Relaxed crystal structures

LiCePd2P2 (P-3m1), relaxed in r2SCAN:
{"group": "P-3m1", "cell": {"a": 4.121, "c": 6.688}, "sites": [["Li", "1a", 0, 0, 0], ["Ce", "1b", 0, 0, 0.5], ["Pd", "2d", "1/3", "2/3", 0.1682], ["P", "2d", "1/3", "2/3", 0.7648]]}

LiCePd6 (Fm-3m), relaxed in r2SCAN:
{"group": "Fm-3m", "cell": {"a": 8.009}, "sites": [["Ce", "4a", 0, 0, 0], ["Li", "4b", 0.5, 0.5, 0.5], ["Pd", "24d", 0, 0.25, 0.25]]}
